Relaxed surfaces of Sc20O19 (I4/m)

Miller indices refer to the conventional cell with roughly a = 10.0 Å, c = 9.0 Å. A slab's termination, or an adsorbate's site, needn't be the most stable one. Unless it was free, the lattice is the bulk crystal's, which may come from another functional.

A (120) slab (76 O and 80 Sc atoms), relaxed in RPBE:
156
Lattice="9.0326 0 0 0 22.6007 0 0 0 21.7898" pbc="T T F"
O 4.516 2.219 7.322
O 4.516 6.814 7.337
O 2.284 13.595 7.35
O 6.748 13.595 7.35
O 0 20.345 7.337
O 2.257 0.01 7.443
O 6.775 0.01 7.443
O 2.209 4.511 7.355
O 6.824 4.511 7.355
O 0 6.761 7.423
O 2.28 9.01 7.399
O 6.752 9.01 7.399
O 4.516 11.287 7.377
O 4.516 15.831 7.372
O 0 15.858 7.405
O 2.26 18.069 7.405
O 6.773 18.069 7.405
O 4.516 20.35 7.443
O 0 2.261 7.492
Sc 4.516 4.519 7.547
Sc 0 8.998 7.537
Sc 2.283 11.323 7.538
Sc 6.75 11.323 7.538
Sc 0 13.61 7.543
Sc 4.516 0.016 7.59
Sc 2.326 2.298 7.605
Sc 6.707 2.298 7.605
Sc 0 4.521 7.583
Sc 2.308 6.744 7.606
Sc 6.725 6.744 7.606
Sc 4.516 9.029 7.581
Sc 4.516 13.569 7.584
Sc 2.268 15.81 7.595
Sc 6.764 15.81 7.595
Sc 0 18.117 7.588
Sc 4.516 18.076 7.607
Sc 2.239 20.327 7.597
Sc 6.794 20.327 7.597
Sc 0 22.566 7.59
Sc 2.226 13.532 9.641
Sc 6.806 13.532 9.641
Sc 0 2.279 9.731
Sc 4.516 2.254 9.693
Sc 2.284 4.527 9.707
Sc 6.748 4.527 9.707
Sc 0 6.791 9.683
Sc 4.516 6.78 9.698
Sc 2.23 9.075 9.656
Sc 6.803 9.075 9.656
Sc 0 11.311 9.682
Sc 4.516 11.331 9.657
Sc 0 15.779 9.681
Sc 4.516 15.819 9.67
Sc 2.248 18.103 9.704
Sc 6.785 18.103 9.704
Sc 0 20.337 9.66
Sc 4.516 20.309 9.719
Sc 2.246 22.575 9.719
Sc 6.786 22.575 9.719
O 0 0.038 9.789
O 2.213 2.217 9.81
O 6.819 2.217 9.81
O 0 4.527 9.773
O 2.23 6.831 9.821
O 6.803 6.831 9.821
O 0 9.02 9.84
O 4.516 9.063 9.804
O 2.291 11.295 9.845
O 6.742 11.295 9.845
O 4.516 13.575 9.819
O 2.253 15.822 9.83
O 6.78 15.822 9.83
O 0 18.028 9.791
O 4.516 18.068 9.84
O 2.275 20.345 9.807
O 6.757 20.345 9.807
O 4.516 22.572 9.802
O 0 13.574 9.859
O 4.516 11.287 11.931
O 2.226 13.565 11.945
O 6.807 13.565 11.945
O 2.303 0.043 11.98
O 6.73 0.043 11.98
O 4.516 2.222 12.001
O 0 2.289 11.988
O 2.241 4.516 11.983
O 6.791 4.516 11.983
O 0 6.793 11.95
O 4.516 6.833 11.999
O 2.264 9.038 11.959
O 6.769 9.038 11.959
O 0 11.286 11.97
O 0 15.797 11.986
O 4.516 15.841 11.95
O 2.287 18.03 11.969
O 6.746 18.03 11.969
O 4.516 20.334 12.017
Sc 0 0.006 12.097
Sc 2.27 2.286 12.071
Sc 6.762 2.286 12.071
Sc 4.516 4.524 12.13
Sc 0 4.552 12.071
Sc 2.269 6.757 12.086
Sc 6.764 6.757 12.086
Sc 0 9.041 12.12
Sc 4.516 9.082 12.108
Sc 2.29 11.328 12.148
Sc 6.743 11.328 12.148
Sc 0 13.53 12.133
Sc 4.516 13.549 12.108
Sc 2.287 15.785 12.134
Sc 6.746 15.785 12.134
Sc 0 18.08 12.092
Sc 4.516 18.069 12.107
Sc 2.232 20.334 12.083
Sc 6.801 20.334 12.083
Sc 4.516 22.582 12.058
Sc 0 2.244 14.2
Sc 4.516 2.295 14.2
Sc 2.278 4.534 14.193
Sc 6.755 4.534 14.193
Sc 4.516 6.744 14.202
Sc 0 6.785 14.182
Sc 2.248 9.051 14.195
Sc 6.785 9.051 14.195
Sc 0 11.292 14.205
Sc 4.516 11.251 14.247
Sc 0 15.832 14.208
Sc 2.209 18.117 14.184
Sc 6.824 18.117 14.184
Sc 0 20.341 14.243
Sc 4.516 20.339 14.207
Sc 2.19 22.563 14.185
Sc 6.842 22.563 14.185
O 4.516 -0.001 14.298
O 2.259 2.25 14.346
O 6.774 2.25 14.346
O 0 4.511 14.347
Sc 2.233 13.537 14.252
Sc 6.799 13.537 14.252
Sc 4.516 15.862 14.253
O 2.256 6.792 14.385
O 6.776 6.792 14.385
O 0 9.03 14.418
O 4.516 9.003 14.384
O 2.232 11.266 14.44
O 6.801 11.266 14.44
O 0 13.574 14.412
O 2.236 15.851 14.391
O 6.797 15.851 14.391
O 4.516 18.1 14.367
O 2.307 20.35 14.435
O 6.725 20.35 14.435
O 0 0.042 14.468
O 4.516 4.516 14.453
O 0 18.047 14.453

A (120) slab with H added as an adsorbate (1 H, 76 O and 80 Sc atoms), relaxed in RPBE with the first 78 atoms held:
157
Lattice="9.0326 0 0 0 22.6007 0 0 0 21.7898" pbc="T T F"
O 4.516 2.219 6.072
O 2.209 4.511 6.105
O 6.824 4.511 6.105
O 4.516 6.814 6.087
O 2.28 9.01 6.149
O 6.752 9.01 6.149
O 4.516 11.287 6.127
O 2.284 13.595 6.1
O 6.748 13.595 6.1
O 4.516 15.831 6.122
O 0 20.345 6.087
O 2.257 0.01 6.193
O 6.775 0.01 6.193
O 0 2.261 6.242
O 0 6.761 6.173
O 0 15.858 6.155
O 2.26 18.069 6.155
O 6.773 18.069 6.155
O 4.516 20.35 6.193
Sc 4.516 0.016 6.34
Sc 0 4.521 6.333
Sc 4.516 4.519 6.297
Sc 0 8.998 6.287
Sc 4.516 9.029 6.331
Sc 2.283 11.323 6.288
Sc 6.75 11.323 6.288
Sc 0 13.61 6.293
Sc 4.516 13.569 6.334
Sc 2.268 15.81 6.345
Sc 6.764 15.81 6.345
Sc 0 18.117 6.338
Sc 2.239 20.327 6.347
Sc 6.794 20.327 6.347
Sc 0 22.566 6.34
Sc 2.326 2.298 6.355
Sc 6.707 2.298 6.355
Sc 2.308 6.744 6.356
Sc 6.725 6.744 6.356
Sc 4.516 18.076 6.357
Sc 4.516 2.254 8.443
Sc 0 6.791 8.433
Sc 4.516 6.78 8.448
Sc 2.23 9.075 8.406
Sc 6.803 9.075 8.406
Sc 0 11.311 8.432
Sc 4.516 11.331 8.407
Sc 2.226 13.532 8.391
Sc 6.806 13.532 8.391
Sc 0 15.779 8.431
Sc 4.516 15.819 8.42
Sc 0 20.337 8.41
O 0 0.038 8.539
Sc 0 2.279 8.481
O 0 4.527 8.523
Sc 2.284 4.527 8.457
Sc 6.748 4.527 8.457
O 0 18.028 8.541
Sc 2.248 18.103 8.454
Sc 6.785 18.103 8.454
Sc 4.516 20.309 8.469
Sc 2.246 22.575 8.469
Sc 6.786 22.575 8.469
O 2.213 2.217 8.56
O 6.819 2.217 8.56
O 2.23 6.831 8.571
O 6.803 6.831 8.571
O 0 9.02 8.59
O 4.516 9.063 8.554
O 2.291 11.295 8.595
O 6.742 11.295 8.595
O 0 13.574 8.609
O 4.516 13.575 8.569
O 2.253 15.822 8.58
O 6.78 15.822 8.58
O 4.516 18.068 8.59
O 2.275 20.345 8.557
O 6.757 20.345 8.557
O 4.516 22.572 8.552
O 2.305 0.033 10.724
O 6.728 0.033 10.724
O 4.516 2.223 10.747
O 0 2.304 10.738
O 4.516 6.837 10.74
O 2.24 9.027 10.726
O 6.793 9.027 10.726
O 0 11.262 10.716
O 4.516 11.306 10.676
O 2.232 13.568 10.692
O 6.8 13.568 10.692
O 0 15.79 10.736
O 4.516 15.833 10.697
O 2.285 18.032 10.721
O 6.747 18.032 10.721
Sc 0 0.027 10.849
Sc 2.268 2.273 10.816
Sc 6.764 2.273 10.816
Sc 0 4.549 10.764
O 2.23 4.515 10.753
O 6.803 4.515 10.753
Sc 2.295 6.747 10.781
Sc 6.738 6.747 10.781
O 0 6.798 10.768
Sc 0 9.049 10.803
Sc 4.516 13.556 10.849
Sc 0 18.074 10.838
Sc 2.234 20.335 10.828
O 4.516 20.33 10.778
Sc 6.798 20.335 10.828
Sc 4.516 22.583 10.803
Sc 4.516 4.527 10.873
Sc 4.516 9.091 10.872
Sc 2.292 11.328 10.896
Sc 6.741 11.328 10.896
Sc 0 13.518 10.895
Sc 2.285 15.788 10.885
Sc 6.747 15.788 10.885
Sc 4.516 18.058 10.855
Sc 0 2.218 12.933
Sc 4.516 2.284 12.937
Sc 2.309 4.516 12.935
Sc 6.724 4.516 12.935
Sc 4.516 6.747 12.919
Sc 2.3 9.071 12.944
Sc 6.733 9.071 12.944
Sc 0 11.316 12.946
Sc 2.207 18.11 12.932
Sc 6.825 18.11 12.932
Sc 2.19 22.573 12.93
Sc 6.843 22.573 12.93
O 0 4.54 12.997
O 2.222 6.787 13.034
O 6.81 6.787 13.034
O 0 8.997 13.028
Sc 4.516 11.24 12.997
Sc 2.221 13.534 12.997
Sc 6.811 13.534 12.997
Sc 0 15.824 12.959
Sc 4.516 15.87 12.999
Sc 0 20.34 12.994
Sc 4.516 20.346 12.962
O 4.516 22.596 13.049
O 2.254 2.262 13.109
O 6.779 2.262 13.109
O 2.239 15.851 13.145
O 6.794 15.851 13.145
O 4.516 18.11 13.115
O 0 0.028 13.232
O 4.516 4.518 13.215
Sc 0 6.773 13.243
O 4.516 8.987 13.196
O 2.224 11.259 13.19
O 6.808 11.259 13.19
O 0 13.585 13.193
O 0 18.047 13.199
O 2.304 20.349 13.173
O 6.728 20.349 13.173
H 0 6.727 15.139

A (120) slab with H added as an adsorbate (1 H, 76 O and 80 Sc atoms), relaxed in RPBE with the first 78 atoms held:
157
Lattice="9.0326 0 0 0 22.6007 0 0 0 21.7898" pbc="T T F"
O 4.516 2.219 6.072
O 2.209 4.511 6.105
O 6.824 4.511 6.105
O 4.516 6.814 6.087
O 2.28 9.01 6.149
O 6.752 9.01 6.149
O 4.516 11.287 6.127
O 2.284 13.595 6.1
O 6.748 13.595 6.1
O 4.516 15.831 6.122
O 0 20.345 6.087
O 2.257 0.01 6.193
O 6.775 0.01 6.193
O 0 2.261 6.242
O 0 6.761 6.173
O 0 15.858 6.155
O 2.26 18.069 6.155
O 6.773 18.069 6.155
O 4.516 20.35 6.193
Sc 4.516 0.016 6.34
Sc 0 4.521 6.333
Sc 4.516 4.519 6.297
Sc 0 8.998 6.287
Sc 4.516 9.029 6.331
Sc 2.283 11.323 6.288
Sc 6.75 11.323 6.288
Sc 0 13.61 6.293
Sc 4.516 13.569 6.334
Sc 2.268 15.81 6.345
Sc 6.764 15.81 6.345
Sc 0 18.117 6.338
Sc 2.239 20.327 6.347
Sc 6.794 20.327 6.347
Sc 0 22.566 6.34
Sc 2.326 2.298 6.355
Sc 6.707 2.298 6.355
Sc 2.308 6.744 6.356
Sc 6.725 6.744 6.356
Sc 4.516 18.076 6.357
Sc 4.516 2.254 8.443
Sc 0 6.791 8.433
Sc 4.516 6.78 8.448
Sc 2.23 9.075 8.406
Sc 6.803 9.075 8.406
Sc 0 11.311 8.432
Sc 4.516 11.331 8.407
Sc 2.226 13.532 8.391
Sc 6.806 13.532 8.391
Sc 0 15.779 8.431
Sc 4.516 15.819 8.42
Sc 0 20.337 8.41
O 0 0.038 8.539
Sc 0 2.279 8.481
O 0 4.527 8.523
Sc 2.284 4.527 8.457
Sc 6.748 4.527 8.457
O 0 18.028 8.541
Sc 2.248 18.103 8.454
Sc 6.785 18.103 8.454
Sc 4.516 20.309 8.469
Sc 2.246 22.575 8.469
Sc 6.786 22.575 8.469
O 2.213 2.217 8.56
O 6.819 2.217 8.56
O 2.23 6.831 8.571
O 6.803 6.831 8.571
O 0 9.02 8.59
O 4.516 9.063 8.554
O 2.291 11.295 8.595
O 6.742 11.295 8.595
O 0 13.574 8.609
O 4.516 13.575 8.569
O 2.253 15.822 8.58
O 6.78 15.822 8.58
O 4.516 18.068 8.59
O 2.275 20.345 8.557
O 6.757 20.345 8.557
O 4.516 22.572 8.552
O 2.301 0.041 10.727
O 6.732 0.041 10.727
O 0 2.294 10.731
O 2.244 4.515 10.733
O 6.789 4.515 10.733
O 0 6.787 10.695
O 4.516 6.823 10.74
O 2.265 9.048 10.707
O 6.767 9.048 10.707
O 0 11.289 10.725
O 4.516 11.278 10.694
O 2.224 13.563 10.701
O 6.809 13.563 10.701
O 0 15.79 10.733
O 4.516 15.845 10.699
O 2.289 18.031 10.72
O 6.743 18.031 10.72
Sc 0 0.015 10.847
O 4.516 2.229 10.758
Sc 2.266 2.281 10.82
Sc 6.767 2.281 10.82
Sc 0 4.553 10.827
Sc 2.267 6.765 10.84
Sc 6.766 6.765 10.84
Sc 4.516 9.06 10.847
Sc 0 18.075 10.841
Sc 4.516 18.073 10.846
Sc 2.236 20.335 10.829
O 4.516 20.33 10.767
Sc 6.796 20.335 10.829
Sc 4.516 22.58 10.81
Sc 4.516 4.531 10.878
Sc 0 9.031 10.869
Sc 2.287 11.326 10.885
Sc 6.745 11.326 10.885
Sc 0 13.536 10.868
Sc 4.516 13.556 10.872
Sc 2.285 15.791 10.881
Sc 6.747 15.791 10.881
Sc 0 2.242 12.942
Sc 4.516 2.289 12.949
Sc 2.273 4.539 12.94
Sc 6.76 4.539 12.94
Sc 4.516 6.749 12.944
Sc 0 6.792 12.928
Sc 2.245 9.04 12.943
Sc 6.787 9.04 12.943
H 4.516 13.549 12.89
Sc 2.21 18.108 12.933
Sc 6.822 18.108 12.933
Sc 2.191 22.565 12.931
Sc 6.842 22.565 12.931
Sc 0 11.289 12.958
Sc 4.516 11.258 12.988
Sc 2.246 13.547 12.99
Sc 6.787 13.547 12.99
Sc 0 15.837 12.958
Sc 4.516 15.846 12.988
Sc 0 20.339 12.99
Sc 4.516 20.345 12.956
O 4.516 0 13.057
O 2.263 2.253 13.098
O 6.77 2.253 13.098
O 0 4.514 13.105
O 2.259 6.79 13.145
O 6.774 6.79 13.145
O 4.516 9.018 13.127
O 0 13.568 13.139
O 2.227 15.855 13.144
O 6.805 15.855 13.144
O 4.516 18.092 13.106
O 0 0.034 13.216
O 4.516 4.512 13.192
O 0 9.038 13.174
O 2.228 11.261 13.169
O 6.805 11.261 13.169
O 0 18.053 13.202
O 2.305 20.346 13.177
O 6.728 20.346 13.177

A (120) slab with H added as an adsorbate (1 H, 76 O and 80 Sc atoms), relaxed in RPBE with the first 78 atoms held:
157
Lattice="9.0326 0 0 0 22.6007 0 0 0 21.7898" pbc="T T F"
O 4.516 2.219 6.072
O 2.209 4.511 6.105
O 6.824 4.511 6.105
O 4.516 6.814 6.087
O 2.28 9.01 6.149
O 6.752 9.01 6.149
O 4.516 11.287 6.127
O 2.284 13.595 6.1
O 6.748 13.595 6.1
O 4.516 15.831 6.122
O 0 20.345 6.087
O 2.257 0.01 6.193
O 6.775 0.01 6.193
O 0 2.261 6.242
O 0 6.761 6.173
O 0 15.858 6.155
O 2.26 18.069 6.155
O 6.773 18.069 6.155
O 4.516 20.35 6.193
Sc 4.516 0.016 6.34
Sc 0 4.521 6.333
Sc 4.516 4.519 6.297
Sc 0 8.998 6.287
Sc 4.516 9.029 6.331
Sc 2.283 11.323 6.288
Sc 6.75 11.323 6.288
Sc 0 13.61 6.293
Sc 4.516 13.569 6.334
Sc 2.268 15.81 6.345
Sc 6.764 15.81 6.345
Sc 0 18.117 6.338
Sc 2.239 20.327 6.347
Sc 6.794 20.327 6.347
Sc 0 22.566 6.34
Sc 2.326 2.298 6.355
Sc 6.707 2.298 6.355
Sc 2.308 6.744 6.356
Sc 6.725 6.744 6.356
Sc 4.516 18.076 6.357
Sc 4.516 2.254 8.443
Sc 0 6.791 8.433
Sc 4.516 6.78 8.448
Sc 2.23 9.075 8.406
Sc 6.803 9.075 8.406
Sc 0 11.311 8.432
Sc 4.516 11.331 8.407
Sc 2.226 13.532 8.391
Sc 6.806 13.532 8.391
Sc 0 15.779 8.431
Sc 4.516 15.819 8.42
Sc 0 20.337 8.41
O 0 0.038 8.539
Sc 0 2.279 8.481
O 0 4.527 8.523
Sc 2.284 4.527 8.457
Sc 6.748 4.527 8.457
O 0 18.028 8.541
Sc 2.248 18.103 8.454
Sc 6.785 18.103 8.454
Sc 4.516 20.309 8.469
Sc 2.246 22.575 8.469
Sc 6.786 22.575 8.469
O 2.213 2.217 8.56
O 6.819 2.217 8.56
O 2.23 6.831 8.571
O 6.803 6.831 8.571
O 0 9.02 8.59
O 4.516 9.063 8.554
O 2.291 11.295 8.595
O 6.742 11.295 8.595
O 0 13.574 8.609
O 4.516 13.575 8.569
O 2.253 15.822 8.58
O 6.78 15.822 8.58
O 4.516 18.068 8.59
O 2.275 20.345 8.557
O 6.757 20.345 8.557
O 4.516 22.572 8.552
O 2.297 0.047 10.725
O 6.732 0.046 10.725
O 0.002 2.289 10.737
O 2.244 4.52 10.735
O 6.792 4.52 10.735
O 0.002 6.781 10.696
O 4.523 6.819 10.746
O 2.269 9.036 10.701
O 6.782 9.03 10.703
O 0.029 11.297 10.742
O 4.52 11.289 10.671
O 6.794 13.557 10.682
O 0.033 15.801 10.734
O 4.519 15.874 10.743
O 2.28 18.01 10.731
O 6.717 18.028 10.727
Sc 9.03 0.013 10.843
O 4.518 2.222 10.752
Sc 2.271 2.286 10.819
Sc 6.764 2.285 10.819
Sc 0.002 4.545 10.823
Sc 2.271 6.766 10.839
Sc 6.769 6.761 10.834
O 2.205 13.543 10.752
Sc 2.297 15.77 10.832
Sc 4.51 18.096 10.827
Sc 9.003 18.088 10.832
Sc 2.228 20.341 10.828
O 4.508 20.336 10.76
Sc 6.788 20.339 10.83
Sc 4.514 22.578 10.816
Sc 4.517 4.521 10.876
Sc 0.011 9.029 10.869
Sc 4.525 9.066 10.857
Sc 2.312 11.307 10.887
Sc 6.753 11.314 10.889
Sc 9.007 13.541 10.86
Sc 4.521 13.561 10.886
Sc 6.759 15.778 10.895
Sc 0 2.241 12.943
Sc 4.516 2.288 12.947
Sc 2.279 4.531 12.941
Sc 6.761 4.529 12.94
Sc 0.011 6.796 12.931
Sc 2.263 9.038 12.939
Sc 6.793 9.036 12.943
Sc 8.967 15.841 12.94
Sc 6.817 18.113 12.937
Sc 2.173 18.161 12.919
Sc 2.195 22.563 12.932
Sc 6.831 22.564 12.93
Sc 4.522 6.747 12.95
Sc 4.546 11.204 12.961
Sc 0.008 11.276 12.969
Sc 6.833 13.531 12.96
O 2.144 15.945 12.981
Sc 4.513 20.359 12.951
Sc 9.017 20.351 12.987
O 4.513 0.006 13.069
O 2.257 2.254 13.097
O 6.774 2.253 13.097
O 0.003 4.513 13.095
O 2.263 6.778 13.139
O 6.784 6.777 13.127
O 0.06 13.563 13.121
Sc 2.347 13.614 13.105
Sc 4.462 15.768 13.099
O 4.492 18.067 13.052
O 9.028 0.041 13.212
O 4.521 4.512 13.194
O 0.014 9.034 13.17
O 4.527 8.98 13.156
O 2.253 11.285 13.166
O 6.822 11.258 13.195
O 6.753 15.833 13.189
O 9.019 18.055 13.194
O 6.718 20.344 13.181
O 2.3 20.357 13.195
H 3.631 14.477 14.469

A (120) slab with OH added as an adsorbate (1 H, 77 O and 80 Sc atoms), relaxed in RPBE with the first 78 atoms held:
158
Lattice="9.0326 0 0 0 22.6007 0 0 0 21.7898" pbc="T T F"
O 4.516 2.219 6.072
O 2.209 4.511 6.105
O 6.824 4.511 6.105
O 4.516 6.814 6.087
O 2.28 9.01 6.149
O 6.752 9.01 6.149
O 4.516 11.287 6.127
O 2.284 13.595 6.1
O 6.748 13.595 6.1
O 4.516 15.831 6.122
O 0 20.345 6.087
O 2.257 0.01 6.193
O 6.775 0.01 6.193
O 0 2.261 6.242
O 0 6.761 6.173
O 0 15.858 6.155
O 2.26 18.069 6.155
O 6.773 18.069 6.155
O 4.516 20.35 6.193
Sc 4.516 0.016 6.34
Sc 0 4.521 6.333
Sc 4.516 4.519 6.297
Sc 0 8.998 6.287
Sc 4.516 9.029 6.331
Sc 2.283 11.323 6.288
Sc 6.75 11.323 6.288
Sc 0 13.61 6.293
Sc 4.516 13.569 6.334
Sc 2.268 15.81 6.345
Sc 6.764 15.81 6.345
Sc 0 18.117 6.338
Sc 2.239 20.327 6.347
Sc 6.794 20.327 6.347
Sc 0 22.566 6.34
Sc 2.326 2.298 6.355
Sc 6.707 2.298 6.355
Sc 2.308 6.744 6.356
Sc 6.725 6.744 6.356
Sc 4.516 18.076 6.357
Sc 4.516 2.254 8.443
Sc 0 6.791 8.433
Sc 4.516 6.78 8.448
Sc 2.23 9.075 8.406
Sc 6.803 9.075 8.406
Sc 0 11.311 8.432
Sc 4.516 11.331 8.407
Sc 2.226 13.532 8.391
Sc 6.806 13.532 8.391
Sc 0 15.779 8.431
Sc 4.516 15.819 8.42
Sc 0 20.337 8.41
O 0 0.038 8.539
Sc 0 2.279 8.481
O 0 4.527 8.523
Sc 2.284 4.527 8.457
Sc 6.748 4.527 8.457
O 0 18.028 8.541
Sc 2.248 18.103 8.454
Sc 6.785 18.103 8.454
Sc 4.516 20.309 8.469
Sc 2.246 22.575 8.469
Sc 6.786 22.575 8.469
O 2.213 2.217 8.56
O 6.819 2.217 8.56
O 2.23 6.831 8.571
O 6.803 6.831 8.571
O 0 9.02 8.59
O 4.516 9.063 8.554
O 2.291 11.295 8.595
O 6.742 11.295 8.595
O 0 13.574 8.609
O 4.516 13.575 8.569
O 2.253 15.822 8.58
O 6.78 15.822 8.58
O 4.516 18.068 8.59
O 2.275 20.345 8.557
O 6.757 20.345 8.557
O 4.516 22.572 8.552
O 2.307 0.034 10.729
O 6.731 0.035 10.73
O 0.001 2.301 10.735
O 2.239 4.505 10.731
O 6.789 4.508 10.732
O 4.505 6.821 10.742
O 9.013 6.769 10.676
O 6.731 9.044 10.712
O 2.265 9.076 10.726
O 4.519 11.242 10.745
O 0.035 11.291 10.733
O 6.788 13.569 10.687
O 0.021 15.791 10.747
O 4.516 15.826 10.683
O 2.297 18.043 10.712
O 6.762 18.045 10.713
Sc 0.004 0.02 10.846
O 4.516 2.234 10.754
Sc 2.266 2.272 10.816
Sc 6.767 2.274 10.817
Sc 9.03 4.552 10.819
Sc 2.247 6.762 10.845
Sc 6.757 6.759 10.834
Sc 4.512 9.041 10.812
Sc 2.304 11.356 10.825
O 2.203 13.576 10.757
Sc 0.016 18.074 10.837
Sc 2.239 20.333 10.829
O 4.524 20.34 10.776
Sc 6.81 20.337 10.827
Sc 4.518 22.592 10.8
Sc 4.513 4.532 10.878
Sc 9.001 9.013 10.875
Sc 6.755 11.34 10.893
Sc 4.516 13.537 10.888
Sc 9.003 13.538 10.861
Sc 2.306 15.808 10.878
Sc 6.75 15.799 10.873
Sc 4.527 18.062 10.865
Sc 0 2.238 12.943
Sc 4.515 2.293 12.947
Sc 2.267 4.545 12.94
Sc 6.751 4.54 12.938
Sc 4.508 6.732 12.941
Sc 9.022 6.788 12.919
Sc 2.181 8.969 12.928
Sc 6.803 9.031 12.946
Sc 8.956 11.266 12.945
Sc 2.231 18.11 12.932
Sc 6.837 18.121 12.929
Sc 2.189 22.571 12.932
Sc 6.853 22.574 12.932
O 4.52 0 13.039
O 4.486 9.055 13.032
O 2.132 11.159 12.965
Sc 6.844 13.581 12.985
Sc 0.018 15.852 12.962
Sc 4.573 15.934 12.991
Sc 0.011 20.342 12.989
Sc 4.524 20.342 12.963
O 2.261 2.255 13.091
O 6.77 2.256 13.094
O 9.025 4.501 13.093
O 6.756 6.788 13.141
O 0.068 13.567 13.111
O 2.257 15.819 13.138
O 6.841 15.877 13.138
O 4.536 18.139 13.149
O 0.004 0.035 13.225
O 4.512 4.507 13.195
O 2.26 6.772 13.176
O 9.02 9.036 13.2
Sc 4.462 11.346 13.151
O 6.738 11.269 13.201
Sc 2.35 13.499 13.16
O 0.017 18.058 13.198
O 2.312 20.359 13.171
O 6.739 20.365 13.169
O 3.547 12.556 14.694
H 4.201 13.218 14.998

A (120) slab with OH added as an adsorbate (1 H, 77 O and 80 Sc atoms), relaxed in RPBE with the first 78 atoms held:
158
Lattice="9.0326 0 0 0 22.6007 0 0 0 21.7898" pbc="T T F"
O 4.516 2.219 6.072
O 2.209 4.511 6.105
O 6.824 4.511 6.105
O 4.516 6.814 6.087
O 2.28 9.01 6.149
O 6.752 9.01 6.149
O 4.516 11.287 6.127
O 2.284 13.595 6.1
O 6.748 13.595 6.1
O 4.516 15.831 6.122
O 0 20.345 6.087
O 2.257 0.01 6.193
O 6.775 0.01 6.193
O 0 2.261 6.242
O 0 6.761 6.173
O 0 15.858 6.155
O 2.26 18.069 6.155
O 6.773 18.069 6.155
O 4.516 20.35 6.193
Sc 4.516 0.016 6.34
Sc 0 4.521 6.333
Sc 4.516 4.519 6.297
Sc 0 8.998 6.287
Sc 4.516 9.029 6.331
Sc 2.283 11.323 6.288
Sc 6.75 11.323 6.288
Sc 0 13.61 6.293
Sc 4.516 13.569 6.334
Sc 2.268 15.81 6.345
Sc 6.764 15.81 6.345
Sc 0 18.117 6.338
Sc 2.239 20.327 6.347
Sc 6.794 20.327 6.347
Sc 0 22.566 6.34
Sc 2.326 2.298 6.355
Sc 6.707 2.298 6.355
Sc 2.308 6.744 6.356
Sc 6.725 6.744 6.356
Sc 4.516 18.076 6.357
Sc 4.516 2.254 8.443
Sc 0 6.791 8.433
Sc 4.516 6.78 8.448
Sc 2.23 9.075 8.406
Sc 6.803 9.075 8.406
Sc 0 11.311 8.432
Sc 4.516 11.331 8.407
Sc 2.226 13.532 8.391
Sc 6.806 13.532 8.391
Sc 0 15.779 8.431
Sc 4.516 15.819 8.42
Sc 0 20.337 8.41
O 0 0.038 8.539
Sc 0 2.279 8.481
O 0 4.527 8.523
Sc 2.284 4.527 8.457
Sc 6.748 4.527 8.457
O 0 18.028 8.541
Sc 2.248 18.103 8.454
Sc 6.785 18.103 8.454
Sc 4.516 20.309 8.469
Sc 2.246 22.575 8.469
Sc 6.786 22.575 8.469
O 2.213 2.217 8.56
O 6.819 2.217 8.56
O 2.23 6.831 8.571
O 6.803 6.831 8.571
O 0 9.02 8.59
O 4.516 9.063 8.554
O 2.291 11.295 8.595
O 6.742 11.295 8.595
O 0 13.574 8.609
O 4.516 13.575 8.569
O 2.253 15.822 8.58
O 6.78 15.822 8.58
O 4.516 18.068 8.59
O 2.275 20.345 8.557
O 6.757 20.345 8.557
O 4.516 22.572 8.552
O 2.309 0.031 10.728
O 6.723 0.031 10.728
O 0 2.313 10.745
O 4.516 6.84 10.744
O 2.236 9.025 10.729
O 6.797 9.024 10.729
O 0 11.254 10.719
O 4.516 11.308 10.674
O 2.234 13.573 10.692
O 6.798 13.573 10.692
O 0 15.791 10.739
O 4.516 15.829 10.695
O 2.282 18.033 10.72
O 6.751 18.033 10.72
O 4.516 2.216 10.757
Sc 2.265 2.271 10.807
Sc 6.768 2.271 10.807
O 2.224 4.513 10.761
O 6.809 4.513 10.761
Sc 0 4.551 10.759
Sc 2.299 6.744 10.774
Sc 6.734 6.744 10.775
O 0 6.796 10.797
Sc 0 9.045 10.798
Sc 4.516 13.554 10.847
Sc 0 18.077 10.836
Sc 2.231 20.333 10.828
O 4.516 20.332 10.777
Sc 6.801 20.333 10.828
Sc 4.516 22.581 10.794
Sc 0 0.029 10.852
Sc 4.516 4.528 10.868
Sc 4.516 9.093 10.869
Sc 2.293 11.332 10.895
Sc 6.74 11.332 10.895
Sc 0 13.516 10.897
Sc 2.287 15.791 10.883
Sc 6.746 15.791 10.883
Sc 4.516 18.057 10.859
Sc 0 2.202 12.946
Sc 4.516 2.288 12.949
Sc 2.319 4.512 12.938
Sc 6.714 4.512 12.938
Sc 4.516 6.74 12.923
Sc 2.309 9.078 12.94
Sc 6.724 9.078 12.94
Sc 0 11.331 12.948
Sc 2.212 18.109 12.931
Sc 6.82 18.109 12.931
Sc 2.183 22.57 12.936
Sc 6.85 22.57 12.936
O 0 4.554 12.971
O 2.214 6.787 13.013
O 6.818 6.787 13.013
O 0 8.99 13
Sc 4.516 11.242 12.995
Sc 2.22 13.533 12.998
Sc 6.812 13.533 12.998
Sc 0 15.823 12.96
Sc 4.516 15.872 12.998
Sc 0 20.338 12.994
Sc 4.516 20.337 12.962
O 4.516 22.591 13.026
O 2.256 2.26 13.093
O 6.777 2.26 13.093
O 2.238 15.85 13.143
O 6.795 15.85 13.143
O 4.516 18.107 13.127
O 0 0.022 13.243
O 4.516 4.514 13.218
O 4.516 8.988 13.198
O 2.223 11.258 13.193
O 6.809 11.258 13.193
O 0 13.589 13.2
O 0 18.045 13.194
O 2.305 20.347 13.171
O 6.728 20.347 13.171
Sc 0 6.773 13.368
O 0.001 6.749 15.28
H 9.022 6.693 16.24
